Relaxed point defects in GaSnSbO6 (P42nm)

Each is one defect in a periodic cell, named by the atoms that it adds and removes. Nearby atoms may have rearranged, and its site needn't be the most stable one. Unless it was free, the lattice is the bulk crystal's, which may come from another functional.

One O vacancy (Ga10O59Sb10Sn10, charge +2), loosely relaxed in r2SCAN:
89
Lattice="0 4.6563 9.2848 9.3125 4.6563 0 -4.6563 9.3125 0" pbc="T T T"
O 3.136 3.139 0.044
O -1.395 3.289 0.041
Ga 0.002 4.678 0.002
O 1.405 6.051 0.036
O 6.114 6.055 0.047
O 3.247 7.893 0.033
O 1.347 10.691 0.05
O 3.141 12.5 0.041
O -1.386 7.889 0.054
O 6.043 10.734 0.058
O 8.496 5.634 1.44
O -3.701 8.473 1.446
O 0.921 3.661 1.495
O 5.499 3.684 1.488
O 3.714 5.527 1.484
O -0.909 5.57 1.515
Sb -2.325 6.982 1.548
Sb 2.327 6.983 1.525
Sb 7.019 7.019 1.534
O 0.906 8.396 1.51
O 5.583 8.39 1.495
O -1.019 10.225 1.493
O 3.709 10.224 1.498
Sb 2.268 11.587 1.562
Sb 2.443 2.45 1.732
O 3.175 12.543 3.045
Sn -0.007 4.663 3.109
Sn 4.718 4.71 3.093
O 1.457 6.08 3.061
O 6.172 6.107 3.067
O 3.218 7.844 3.062
O -1.467 7.865 3.089
O 7.89 7.865 3.091
Sn -0.021 9.29 3.099
Sn 4.658 9.312 3.073
O -3.189 10.792 3.124
O 1.41 10.752 3.112
O 6.089 10.786 3.08
Sn 4.658 13.978 3.076
O 3.259 3.268 3.225
Ga -2.33 6.993 4.645
Ga 2.322 6.971 4.584
Ga 2.336 11.65 4.641
O 0.921 3.743 4.716
O -0.914 5.59 4.71
O 3.745 5.592 4.683
Ga 7.013 7.011 4.651
O 0.916 8.371 4.683
O 5.615 8.417 4.671
O -0.933 10.227 4.697
O 3.762 10.268 4.667
Ga -2.34 11.632 4.727
O 0.934 13.053 4.69
O 5.576 13.059 4.679
O 3.744 14.904 4.683
O 3.287 7.956 6.029
O 1.432 6.076 6.14
O -1.4 7.909 6.143
O 1.417 10.697 6.143
O 3.254 12.552 6.142
O 1.38 15.376 6.117
Sb 0.008 4.673 6.216
O 7.903 7.925 6.196
Sb 0.004 9.305 6.186
Sb 4.694 9.352 6.162
O -3.269 10.729 6.186
O 6.097 10.727 6.168
O -1.416 12.562 6.179
Sb -0.014 13.956 6.178
Sb 4.646 13.966 6.19
Sn 2.438 7.091 7.577
O 0.883 8.378 7.75
O 5.472 8.392 7.731
O -0.861 10.18 7.734
O 3.758 10.154 7.732
Sn 2.322 11.64 7.716
Sn 7.006 11.678 7.733
O 0.871 13.104 7.724
O 5.53 13.092 7.735
O -0.93 14.847 7.743
O 3.754 14.836 7.734
Sn 2.267 16.238 7.712
O -0.808 5.585 7.793
Sn -2.323 11.63 7.755
O -3.743 13.15 7.795
Ga 4.697 9.355 9.275
Ga -0.005 13.939 9.282
Ga 4.645 13.963 9.282
Ga 4.465 18.434 9.281

One O vacancy (Ga10O59Sb10Sn10, charge +1, atomic moments summing to 0.7 μB), loosely relaxed in r2SCAN:
89
Lattice="0 4.6563 9.2848 9.3125 4.6563 0 -4.6563 9.3125 0" pbc="T T T"
O 3.244 3.247 0.025
Ga -0.007 4.682 0.016
O 1.408 6.064 0.039
O 6.099 6.051 0.044
O -1.391 7.888 0.045
O 3.25 7.903 0.039
Ga 0.005 9.283 0.009
Ga 4.647 9.31 0.002
O 1.376 10.693 0.042
O 3.173 12.503 0.04
Ga 4.49 13.806 0.001
O -1.413 3.281 0.05
O 6.038 10.736 0.053
O 0.9 3.743 1.502
O 5.553 3.711 1.493
O -0.93 5.587 1.519
O 3.741 5.568 1.49
O 8.471 5.622 1.452
Sb -2.33 6.992 1.546
Sb 2.335 6.981 1.539
Sb 6.997 7.001 1.544
O 0.926 8.384 1.515
O 5.578 8.392 1.501
O -3.701 8.471 1.453
O -0.928 10.205 1.5
O 3.717 10.227 1.502
Sb 2.324 2.328 1.579
Sb 2.281 11.596 1.559
O 3.201 3.204 3.092
Sn -0.005 4.665 3.103
Sn 4.663 4.656 3.08
O 1.456 6.097 3.081
O 6.137 6.087 3.074
O -1.467 7.868 3.094
O 3.218 7.856 3.082
O 7.874 7.861 3.094
Sn -0.009 9.295 3.099
Sn 4.656 9.315 3.08
O 1.436 10.749 3.115
O -3.215 10.76 3.148
O 6.082 10.791 3.082
O 3.194 12.53 3.058
Sn 4.653 13.974 3.085
Ga -2.33 6.994 4.646
Ga 2.328 6.979 4.613
Ga 6.998 6.995 4.642
Ga 2.335 11.648 4.646
O 0.928 3.753 4.711
O -0.914 5.592 4.708
O 3.727 5.571 4.679
O 0.92 8.376 4.693
O 5.608 8.41 4.676
O -0.921 10.232 4.699
O 3.757 10.259 4.679
Ga -2.331 11.638 4.667
O 0.911 13.034 4.684
O 5.567 13.046 4.69
O 3.725 14.891 4.69
O -1.403 7.91 6.148
O 3.283 7.938 6.081
O 3.245 12.564 6.144
O 1.378 15.376 6.121
Sb 0.015 4.675 6.21
O 1.432 6.084 6.165
O 7.914 7.918 6.181
Sb 0.004 9.307 6.192
Sb 4.69 9.344 6.17
O -3.266 10.732 6.167
O 1.419 10.7 6.152
O 6.099 10.725 6.161
O -1.42 12.558 6.158
Sb -0.017 13.956 6.178
Sb 4.649 13.971 6.191
Sn 2.422 7.077 7.657
O 5.518 8.419 7.721
O -0.87 10.184 7.739
O 3.784 10.188 7.723
Sn -2.328 11.632 7.741
Sn 2.329 11.643 7.724
Sn 7 11.671 7.737
O 0.872 13.099 7.724
O 5.53 13.095 7.736
O -0.914 14.839 7.746
O 3.761 14.841 7.734
Sn 2.283 16.252 7.71
O -0.816 5.579 7.788
O 0.873 8.395 7.758
O -3.745 13.146 7.788
Ga 4.683 9.337 9.275

One Ga vacancy (Ga9O60Sb10Sn10, charge -3), loosely relaxed in r2SCAN:
89
Lattice="0 4.6563 9.2848 9.3125 4.6563 0 -4.6563 9.3125 0" pbc="T T T"
O -1.445 3.298 0.048
O 3.285 3.297 0.045
Ga -0.024 4.661 0.014
Ga 4.682 4.66 0.005
O 1.408 6.068 0.045
O 6.019 6.094 0.049
O -1.364 7.877 0.045
O 3.247 7.904 0.043
Ga -0.025 9.31 0.006
O 1.37 10.673 0.04
O 6.102 10.669 0.041
O 1.445 1.469 0.072
O 3.21 12.503 0.062
Sb 2.315 2.337 1.528
O 5.566 3.737 1.523
O 0.919 3.782 1.526
O -0.908 5.598 1.515
O 3.729 5.592 1.513
O 0.929 8.383 1.512
O 5.562 8.368 1.5
O -0.908 10.236 1.523
O 3.736 10.19 1.508
Sb 2.342 11.637 1.519
O 8.319 5.642 1.586
Sb -2.335 6.992 1.554
Sb 2.326 6.984 1.554
Sb 6.992 6.976 1.56
O -3.666 8.319 1.58
Sn 4.66 13.967 2.965
O 3.204 3.224 3.082
Sn -0.021 4.67 3.117
Sn 4.655 4.663 3.088
O 1.45 6.115 3.104
O 6.04 6.155 3.126
O -1.383 7.816 3.117
O 3.203 7.862 3.105
O 7.803 7.927 3.122
Sn 0.001 9.31 3.088
Sn 4.674 9.297 3.085
O 6.159 10.689 3.114
O -3.198 10.78 3.093
O 1.453 10.754 3.077
O 3.203 12.498 3.087
Ga -2.325 6.979 4.646
Ga 2.339 11.644 4.622
Ga -2.349 11.657 4.632
O 5.569 13.031 4.638
O 0.918 3.747 4.69
O -0.91 5.59 4.711
O 3.733 5.579 4.696
Ga 2.322 6.989 4.667
Ga 6.994 6.968 4.658
O 0.932 8.414 4.701
O 5.55 8.369 4.708
O 3.715 10.211 4.679
O -0.904 10.26 4.672
O 0.935 13.058 4.683
O 3.739 14.872 4.659
O 1.417 6.083 6.137
O 7.894 7.886 6.129
O -1.445 7.967 6.13
O -3.207 10.67 6.118
O 1.408 10.73 6.136
O 6.008 10.748 6.125
O -1.359 12.535 6.119
O 3.251 12.551 6.131
Sb 4.678 13.951 6.142
O 3.238 7.907 6.176
Sb -0.018 9.336 6.193
Sb 4.646 9.311 6.195
Sb 0.005 13.969 6.194
O 1.413 15.366 6.172
Sb -0.004 4.659 6.26
O 8.386 10.238 7.633
O -3.738 13.045 7.63
O 5.537 8.443 7.724
O 0.868 8.468 7.731
O -0.876 10.229 7.732
O 3.771 10.202 7.731
Sn 2.331 11.645 7.724
Sn 7.006 11.614 7.73
Sn -2.356 11.67 7.726
O 0.881 13.077 7.73
O 5.532 13.06 7.706
O -0.884 14.834 7.724
O 3.791 14.815 7.702
Sn 2.287 6.962 7.763
Sn 2.37 16.316 7.754
Ga 4.681 13.965 9.266

One Ga vacancy (Ga9O60Sb10Sn10, charge -2, atomic moments summing to 0.8 μB), loosely relaxed in r2SCAN:
89
Lattice="0 4.6563 9.2848 9.3125 4.6563 0 -4.6563 9.3125 0" pbc="T T T"
O -1.438 3.291 0.048
O 3.279 3.285 0.044
Ga -0.018 4.662 0.011
Ga 4.672 4.664 0.005
O 1.407 6.067 0.045
O 6.025 6.091 0.049
O -1.37 7.879 0.046
O 3.249 7.904 0.044
Ga -0.015 9.306 0.004
O 1.376 10.685 0.04
O 6.094 10.678 0.042
O 1.432 1.45 0.075
O 3.223 12.518 0.068
Sb 2.326 2.341 1.538
O 5.569 3.737 1.515
O 0.923 3.769 1.519
O -0.908 5.589 1.513
O 3.728 5.587 1.512
O 0.929 8.387 1.511
O 5.563 8.378 1.5
O -0.911 10.235 1.515
O 3.732 10.201 1.504
Sb 2.33 11.631 1.531
O 8.328 5.637 1.567
Sb -2.326 6.98 1.552
Sb 2.326 6.984 1.551
Sb 6.984 6.986 1.558
O -3.672 8.329 1.562
Sn 4.658 13.969 2.981
O 3.208 3.22 3.087
Sn -0.014 4.667 3.113
Sn 4.656 4.665 3.089
O 1.45 6.114 3.101
O 6.05 6.149 3.118
O -1.397 7.824 3.11
O 3.204 7.862 3.101
O 7.815 7.916 3.116
Sn 0.002 9.307 3.089
Sn 4.668 9.3 3.087
O 6.147 10.703 3.108
O -3.2 10.776 3.088
O 1.449 10.757 3.085
O 3.204 12.503 3.084
Ga 2.337 11.646 4.629
Ga 6.985 11.638 4.646
Ga -2.345 11.653 4.637
O 5.569 13.036 4.642
O 0.92 3.743 4.688
O -0.914 5.588 4.705
O 3.732 5.577 4.697
Ga 2.325 6.987 4.662
Ga 6.992 6.97 4.656
O 0.931 8.409 4.7
O 5.556 8.375 4.705
O 3.717 10.216 4.68
O -0.909 10.253 4.673
O 0.936 13.06 4.683
O 3.738 14.877 4.661
O 1.414 6.078 6.142
O 7.898 7.891 6.136
O -1.438 7.956 6.133
O -3.217 10.679 6.123
O 1.407 10.729 6.139
O 6.017 10.744 6.13
O -1.364 12.537 6.124
O 3.251 12.554 6.135
Sb 4.672 13.955 6.148
Sb -0.003 4.659 6.244
O 3.243 7.904 6.171
Sb -0.014 9.332 6.192
Sb 4.648 9.311 6.193
Sb 0.005 13.969 6.194
O 1.409 15.371 6.167
O 8.389 10.231 7.645
O -3.743 13.051 7.643
O 5.54 8.444 7.731
O 0.871 8.457 7.734
O -0.876 10.22 7.733
O 3.771 10.198 7.731
Sn 2.33 11.644 7.726
Sn 6.998 11.624 7.73
Sn -2.348 11.663 7.725
O 0.883 13.082 7.73
O 5.531 13.068 7.709
O -0.887 14.834 7.73
O 3.787 14.825 7.709
Sn 2.359 16.31 7.748
Sn 2.298 6.968 7.756
Ga 4.674 13.964 9.267

One Sb vacancy (Ga10O60Sb9Sn10, charge -5), loosely relaxed in r2SCAN:
89
Lattice="0 4.6563 9.2848 9.3125 4.6563 0 -4.6563 9.3125 0" pbc="T T T"
O 1.402 1.424 0.067
O -1.334 3.215 0.079
O 3.247 3.236 0.067
Ga 9.275 4.682 0.084
O 6.118 5.968 0.072
O 3.246 7.886 0.066
O 6.073 10.735 0.071
O 1.343 10.751 0.101
O 3.194 12.634 0.092
O 5.544 3.703 1.534
O 0.947 3.778 1.516
O 3.708 5.541 1.487
O -0.873 5.63 1.464
Sb -2.337 7.028 1.521
Sb 2.321 6.964 1.508
Sb 7.001 6.967 1.538
O 0.923 8.385 1.488
O 5.567 8.351 1.466
O -0.942 10.219 1.516
O 3.735 10.225 1.516
Sb 2.314 2.329 1.579
O 8.417 5.592 1.587
O -3.736 8.419 1.552
Sb 2.344 11.632 1.564
O 6.014 6.163 3.046
O -1.346 7.803 3.036
O 7.792 7.972 3.046
Sn 4.693 9.279 3.042
O 6.196 10.66 3.023
O 3.202 3.223 3.109
Sn -0.04 4.692 3.084
Sn 4.647 4.669 3.089
O 1.449 6.109 3.073
O 3.202 7.845 3.061
Sn 0.016 9.302 3.087
O 1.452 10.739 3.106
O -3.205 10.798 3.096
O 3.184 12.503 3.09
Sn 4.65 13.968 3.346
Ga 2.334 6.989 4.638
Ga 7.012 6.964 4.634
Ga 6.955 11.653 4.623
O 5.697 12.921 4.577
O 3.627 15.021 4.595
O 0.905 3.816 4.682
O -0.914 5.623 4.688
O 3.719 5.598 4.683
O 5.573 8.345 4.666
O 0.937 8.369 4.682
O -0.896 10.225 4.66
O 3.753 10.153 4.657
Ga -2.373 11.635 4.684
Ga 2.37 11.646 4.672
O 0.89 13.055 4.666
O -1.329 7.849 6.142
O 6.132 10.619 6.147
O -3.2 10.797 6.082
O 3.205 12.485 6.066
Sb -0.039 4.68 6.22
O 1.406 6.07 6.155
O 5.99 6.117 6.15
O 3.251 7.898 6.151
O 7.838 8.002 6.161
Sb -0.027 9.305 6.193
Sb 4.696 9.288 6.183
O 1.368 10.664 6.161
O -1.369 12.622 6.167
Sb 0.025 13.979 6.196
Sn 2.324 6.985 7.738
O 0.887 8.42 7.744
O 5.534 8.36 7.737
O 3.799 10.134 7.742
Sn -2.43 11.577 7.671
Sn 2.434 11.715 7.658
Sn 6.926 11.701 7.721
O -0.881 14.875 7.746
Sn 2.394 16.227 7.732
O -0.889 10.171 7.751
O 8.431 10.253 7.765
O 5.56 13.027 7.844
O -3.803 13.146 7.775
O 0.891 13.119 7.756
O 3.751 14.892 7.866
Ga 4.671 13.959 9.139
Ga 0.006 9.327 9.277
Ga 4.696 9.275 9.281
O 1.429 10.724 9.27
O -1.427 12.576 9.275
Ga -0.013 13.966 9.279

One Sb vacancy (Ga10O60Sb9Sn10, charge -4, atomic moments summing to 0.8 μB), loosely relaxed in r2SCAN:
89
Lattice="0 4.6563 9.2848 9.3125 4.6563 0 -4.6563 9.3125 0" pbc="T T T"
O 1.401 1.42 0.063
O -1.343 3.221 0.076
O 3.248 3.239 0.062
Ga 9.279 4.679 0.075
O 6.113 5.981 0.071
O 3.248 7.89 0.062
O 1.35 10.745 0.093
O 6.069 10.732 0.068
O 3.203 12.626 0.087
O 5.55 3.707 1.531
O 0.945 3.772 1.515
O 3.714 5.547 1.49
O -0.882 5.623 1.473
Sb -2.336 7.022 1.523
Sb 2.322 6.967 1.511
Sb 6.999 6.971 1.54
O 0.919 8.384 1.491
O 5.571 8.358 1.474
O -0.942 10.219 1.515
O 3.735 10.228 1.513
Sb 2.316 2.329 1.571
O 8.416 5.589 1.585
O -3.738 8.417 1.553
Sb 2.342 11.633 1.558
O -1.371 7.82 3.049
Sn 4.685 9.285 3.046
O 6.178 10.681 3.037
O 3.202 3.217 3.106
Sn -0.03 4.685 3.084
Sn 4.649 4.665 3.088
O 1.449 6.109 3.075
O 6.041 6.145 3.061
O 3.202 7.847 3.064
O 7.811 7.946 3.06
Sn 0.014 9.305 3.086
O 1.452 10.745 3.104
O -3.208 10.792 3.099
O 3.188 12.509 3.094
Sn 4.654 13.967 3.306
Ga 2.333 6.989 4.637
Ga 7.005 6.972 4.64
Ga 6.962 11.649 4.628
O 5.677 12.942 4.611
O 3.647 14.998 4.631
O 0.906 3.801 4.69
O -0.913 5.617 4.685
O 3.718 5.59 4.683
O 0.937 8.377 4.681
O 5.571 8.352 4.664
O -0.901 10.227 4.669
O 3.753 10.168 4.666
Ga -2.364 11.64 4.677
Ga 2.363 11.641 4.666
O 0.896 13.052 4.674
O 5.997 6.11 6.146
O -1.337 7.856 6.138
O 3.252 7.898 6.149
O 6.126 10.631 6.144
O -3.225 10.77 6.075
O 3.227 12.512 6.061
Sb -0.039 4.682 6.218
O 1.405 6.07 6.154
O 7.845 7.99 6.156
Sb -0.016 9.304 6.193
Sb 4.696 9.286 6.185
O 1.379 10.677 6.16
O -1.38 12.607 6.167
Sb 0.015 13.979 6.196
Sn 2.325 6.985 7.737
O 0.887 8.425 7.743
O 5.536 8.368 7.738
O 3.801 10.149 7.735
O -0.895 10.172 7.74
Sn -2.426 11.578 7.677
Sn 2.428 11.712 7.663
Sn 6.931 11.7 7.723
O 0.895 13.115 7.745
O -0.884 14.867 7.744
Sn 2.39 16.229 7.733
O 8.43 10.248 7.764
O 5.557 13.04 7.823
O -3.804 13.132 7.765
O 3.756 14.883 7.844
Ga 4.669 13.959 9.15
Ga 0.004 9.33 9.278
Ga 4.692 9.281 9.281
O 1.426 10.727 9.272
O -1.427 12.572 9.278
Ga -0.01 13.962 9.279

One Sn vacancy (Ga10O60Sb10Sn9, charge -4), loosely relaxed in r2SCAN:
89
Lattice="0 4.6563 9.2848 9.3125 4.6563 0 -4.6563 9.3125 0" pbc="T T T"
O 1.399 1.431 0.046
O -1.447 3.323 0.017
Ga 4.656 4.64 0.003
Ga -0.03 4.686 0.009
O 1.413 6.072 0.025
O 6.002 6.088 0.01
O -1.348 7.879 0.003
O 3.25 7.895 0.025
Ga 0.009 9.316 0.008
O 6.113 10.661 0.006
O 3.249 12.547 0.031
O 3.23 3.247 0.089
O 1.427 10.71 0.079
Ga 4.646 13.976 0.172
O -3.696 8.356 1.446
O 5.579 3.739 1.483
O 0.904 3.785 1.503
O -0.916 5.631 1.498
O 3.727 5.583 1.497
O 8.349 5.622 1.459
Sb 7.026 6.939 1.54
Sb -2.374 7.038 1.538
Sb 2.332 6.983 1.538
O 5.578 8.348 1.471
O 0.929 8.377 1.5
O -0.924 10.223 1.483
O 3.757 10.189 1.472
Sb 2.266 2.298 1.608
Sb 2.391 11.668 1.592
O 3.243 3.257 3.088
Sn -0.045 4.674 3.096
Sn 4.693 4.659 3.078
O 1.447 6.109 3.089
O 6.047 6.156 3.091
O -1.391 7.817 3.09
O 3.211 7.861 3.084
O 7.797 7.936 3.09
Sn -0.033 9.311 3.08
Sn 4.7 9.298 3.059
O 1.416 10.714 3.08
O 6.17 10.693 3.084
O -3.191 10.804 3.116
O 3.195 12.479 3.098
Ga 7.032 6.942 4.646
Ga 2.323 6.982 4.647
Ga -2.386 11.621 4.605
Ga 2.392 11.67 4.589
Ga 6.944 11.682 4.642
O 0.9 3.787 4.712
O -0.921 5.62 4.712
O 3.726 5.591 4.684
O 5.576 8.345 4.685
O 0.934 8.385 4.686
O -0.908 10.234 4.702
O 3.755 10.18 4.684
O 5.645 12.975 4.748
O 0.916 13.057 4.703
O 3.674 14.962 4.755
Sb 4.663 13.968 6.007
O -3.229 10.743 6.142
O 1.423 10.714 6.119
O 3.243 12.532 6.13
O -1.415 12.581 6.13
Sb -0.027 4.686 6.231
O 1.41 6.081 6.17
O -1.339 7.882 6.175
O 3.246 7.891 6.159
O 7.853 7.977 6.188
Sb 0.015 9.317 6.187
Sb 4.681 9.276 6.185
O 6.105 10.639 6.174
Sb -0.013 13.975 6.185
O 1.343 15.407 6.179
O 0.905 8.469 7.745
O -0.852 10.226 7.713
O 3.763 10.155 7.719
Sn 2.342 11.641 7.698
Sn -2.346 11.657 7.715
Sn 6.967 11.66 7.728
O -3.783 13.112 7.747
O 0.89 13.099 7.724
O 5.513 13.083 7.67
O -0.888 14.846 7.744
O 3.792 14.819 7.693
Sn 2.355 16.256 7.743
Sn 2.327 6.994 7.765
O 5.508 8.38 7.75
O 8.442 10.228 7.772
Ga 4.69 13.951 9.225

One Sn vacancy (Ga10O60Sb10Sn9, charge -3, atomic moments summing to 0.8 μB), loosely relaxed in r2SCAN:
89
Lattice="0 4.6563 9.2848 9.3125 4.6563 0 -4.6563 9.3125 0" pbc="T T T"
O 1.398 1.424 0.048
O -1.437 3.308 0.023
Ga 4.655 4.64 0.003
Ga -0.024 4.682 0.008
O 1.411 6.071 0.027
O 6.015 6.081 0.017
O -1.357 7.885 0.012
O 3.25 7.898 0.026
Ga 0.01 9.318 0.007
O 6.102 10.672 0.013
O 3.252 12.553 0.035
O 3.233 3.242 0.083
O 1.426 10.717 0.075
Ga 4.647 13.976 0.153
O 5.581 3.741 1.492
O 0.906 3.773 1.506
O -0.917 5.621 1.498
O 3.728 5.58 1.497
O 8.354 5.616 1.473
Sb 7.016 6.95 1.542
Sb -2.364 7.028 1.539
Sb 2.332 6.983 1.537
O -3.704 8.36 1.461
O 0.93 8.382 1.5
O 5.576 8.356 1.475
O -0.925 10.224 1.492
O 3.755 10.202 1.481
Sb 2.274 2.299 1.601
Sb 2.384 11.669 1.586
O 3.234 3.244 3.089
Sn -0.036 4.674 3.095
Sn 4.68 4.66 3.081
O 1.447 6.109 3.088
O 6.055 6.149 3.092
O -1.398 7.823 3.091
O 3.211 7.86 3.084
O 7.807 7.925 3.091
Sn -0.021 9.31 3.083
Sn 4.693 9.297 3.064
O 1.426 10.726 3.081
O 6.161 10.703 3.085
O -3.209 10.783 3.115
O 3.211 12.5 3.101
Ga 2.325 6.982 4.646
Ga 7.016 6.957 4.643
Ga -2.376 11.624 4.608
Ga 2.379 11.664 4.596
Ga 6.958 11.667 4.639
O 0.904 3.775 4.706
O -0.918 5.61 4.71
O 3.725 5.588 4.685
O 0.934 8.387 4.687
O 5.574 8.355 4.686
O -0.912 10.234 4.696
O 3.75 10.193 4.681
O 5.638 12.989 4.73
O 0.919 13.056 4.696
O 3.683 14.95 4.735
Sb 4.661 13.968 6.045
O -3.238 10.735 6.135
O 1.42 10.718 6.124
O 3.249 12.54 6.125
O -1.413 12.573 6.133
Sb -0.019 4.68 6.228
O 1.41 6.077 6.166
O -1.357 7.89 6.166
O 3.247 7.894 6.157
O 7.867 7.959 6.175
Sb 0.013 9.318 6.185
Sb 4.674 9.284 6.185
O 6.093 10.659 6.164
Sb -0.012 13.972 6.183
O 1.357 15.399 6.169
O 5.513 8.391 7.746
O 0.899 8.463 7.742
O -0.86 10.219 7.714
O 3.766 10.163 7.721
Sn 2.34 11.642 7.703
Sn -2.343 11.654 7.718
Sn 6.972 11.654 7.728
O -3.782 13.104 7.747
O 0.891 13.102 7.724
O 5.518 13.084 7.679
O -0.885 14.845 7.741
O 3.789 14.824 7.697
Sn 2.35 16.265 7.74
Sn 2.326 6.992 7.758
O 8.44 10.219 7.767
Ga 4.681 13.955 9.235

One interstitial O atom (Ga10O61Sb10Sn10, charge -2), loosely relaxed in r2SCAN:
91
Lattice="0 4.6563 9.2848 9.3125 4.6563 0 -4.6563 9.3125 0" pbc="T T T"
O 1.434 1.395 0.01
O -1.414 3.268 0.038
O 3.26 3.271 0.01
Ga 0.029 4.648 0.023
O 6.073 6.06 0.044
O 3.253 7.909 0.045
Ga -4.64 9.305 0.021
O 1.473 10.703 0.019
O 3.235 12.59 0.038
O 1.441 6.05 0.059
O -1.393 7.948 0.102
O 6.097 10.714 0.068
O -0.737 10.327 1.431
Sb 2.395 2.313 1.502
O 0.914 3.686 1.519
O 5.569 3.712 1.503
O -0.912 5.581 1.519
O 3.728 5.561 1.493
O 8.406 5.615 1.512
Sb 2.343 6.991 1.546
Sb 6.977 6.995 1.542
O 0.947 8.397 1.509
O 5.585 8.401 1.481
O 3.757 10.213 1.477
Sb 2.355 11.629 1.545
O 5.509 12.994 1.514
Sb -2.348 7 1.572
O -2.882 10.446 2.838
O 6.011 6.139 3.031
O 3.263 12.484 3.045
O 3.151 3.204 3.098
Sn 4.621 4.624 3.089
Sn 0 4.653 3.101
O 1.445 6.123 3.072
O 7.852 7.843 3.105
O -1.427 7.866 3.091
O 3.223 7.858 3.089
Sn 4.673 9.305 3.078
Sn -0.006 9.352 3.078
O 6.135 10.734 3.103
O 1.489 10.76 3.102
Sn 4.643 14.082 3.156
Ga 6.979 6.862 4.64
Ga 2.309 6.986 4.636
O 4.999 15.546 4.622
O 1.041 3.93 4.704
O -0.939 5.596 4.69
O 3.718 5.583 4.68
Ga -2.336 7.003 4.653
O 0.917 8.402 4.682
O 5.596 8.372 4.678
O -0.905 10.249 4.693
O 3.753 10.219 4.674
Ga -2.487 11.484 4.662
Ga 2.395 11.722 4.653
O 0.847 12.988 4.689
O 5.55 12.981 4.677
O 3.093 14.397 4.726
O 3.263 7.9 6.133
O 7.918 7.884 6.111
O 1.441 10.707 6.132
O 6.094 10.69 6.149
Sb 4.647 14.088 6.083
Sb -0.005 4.676 6.192
O 1.381 6.11 6.155
O 5.926 6.137 6.205
O -1.385 7.914 6.16
Sb 0.009 9.341 6.201
Sb 4.674 9.304 6.173
O 3.341 12.46 6.196
O -1.432 12.563 6.154
Sb -0.031 13.955 6.184
O -2.95 10.455 6.421
Sn 2.337 6.987 7.709
O 0.894 8.428 7.737
O 5.557 8.45 7.735
O 3.784 10.149 7.736
O 8.42 10.197 7.74
Sn 2.355 11.622 7.721
Sn 6.952 11.678 7.721
O 5.454 13.046 7.71
O -3.786 13.077 7.729
O 0.886 13.075 7.723
O -0.905 14.816 7.745
O 3.793 14.89 7.698
Sn 2.34 16.317 7.713
O -0.733 10.263 7.794
Sn -2.256 11.672 7.787
Ga 4.679 13.97 9.236
Ga 4.679 9.317 9.283
Ga 0.062 13.972 9.274

One interstitial O atom (Ga10O61Sb10Sn10, charge -1, atomic moments summing to 0.9 μB), loosely relaxed in r2SCAN:
91
Lattice="0 4.6563 9.2848 9.3125 4.6563 0 -4.6563 9.3125 0" pbc="T T T"
O 1.439 1.39 0.046
O -1.395 3.266 0.039
Ga 0.033 4.649 0.01
Ga 4.671 4.644 0
O 1.432 6.056 0.042
O 6.061 6.068 0.022
O 3.283 7.875 0.044
Ga 0.029 9.312 0
Ga 4.682 9.308 0
O 1.421 10.712 0.023
O 3.27 12.551 0.046
O 3.271 3.231 0.053
O -1.379 7.922 0.07
O 6.094 10.736 0.052
O 0.937 3.722 1.506
O 5.628 3.736 1.515
O 3.709 5.523 1.483
O -0.898 5.583 1.516
O 8.383 5.58 1.456
Sb 2.35 6.968 1.542
Sb 6.975 6.99 1.527
O -3.708 8.41 1.5
O 0.946 8.382 1.5
O 5.633 8.452 1.478
O -0.885 10.233 1.506
O 3.728 10.159 1.475
Sb 2.349 11.592 1.53
Sb 2.349 2.312 1.556
Sb -2.318 6.988 1.561
O 5.89 6.281 2.993
O 3.364 12.305 3.016
O 3.208 3.198 3.101
Sn 0.016 4.642 3.093
Sn 4.664 4.653 3.079
O 1.469 6.095 3.09
O 7.89 7.828 3.079
O -1.439 7.876 3.096
O 3.216 7.854 3.086
Sn 0.032 9.303 3.091
Sn 4.676 9.297 3.084
O -3.192 10.74 3.086
O 1.461 10.749 3.086
O 6.121 10.765 3.1
Sn 4.62 13.975 3.071
O 2.995 14.356 4.189
Ga 7.036 6.897 4.615
Ga -2.322 7.005 4.645
Ga 2.349 6.973 4.648
Ga 2.398 11.675 4.622
O 0.966 3.765 4.708
O -0.886 5.611 4.674
O 3.758 5.574 4.693
O 0.94 8.375 4.697
O 5.597 8.37 4.678
O -0.868 10.246 4.676
O 3.762 10.214 4.697
Ga -2.331 11.606 4.674
O 0.889 12.988 4.674
O 5.563 13.074 4.678
O 4.312 15.542 5.101
O -1.393 7.929 6.146
O 3.275 7.892 6.147
O 1.458 10.717 6.13
O 6.088 10.726 6.144
Sb -0.001 4.672 6.193
O 1.432 6.055 6.154
O 7.766 8.104 6.185
Sb 0.029 9.331 6.193
Sb 4.697 9.291 6.182
O -2.968 10.565 6.242
O -1.386 12.583 6.156
O 3.294 12.582 6.158
Sb 0.031 13.961 6.185
Sb 4.717 14.009 6.214
O 1.439 15.368 6.155
O -0.82 5.586 7.749
Sn 2.355 6.977 7.73
O 0.903 8.419 7.73
O 3.8 10.172 7.722
Sn 2.365 11.631 7.719
Sn 7.008 11.649 7.725
O -3.787 13.052 7.717
O 0.904 13.076 7.733
O 5.543 13.071 7.748
O -0.853 14.837 7.733
Sn 2.367 16.313 7.717
O 5.525 8.407 7.751
O -0.771 10.231 7.766
Sn -2.261 11.659 7.754
O 3.812 14.862 7.77
Ga -4.636 13.958 9.281
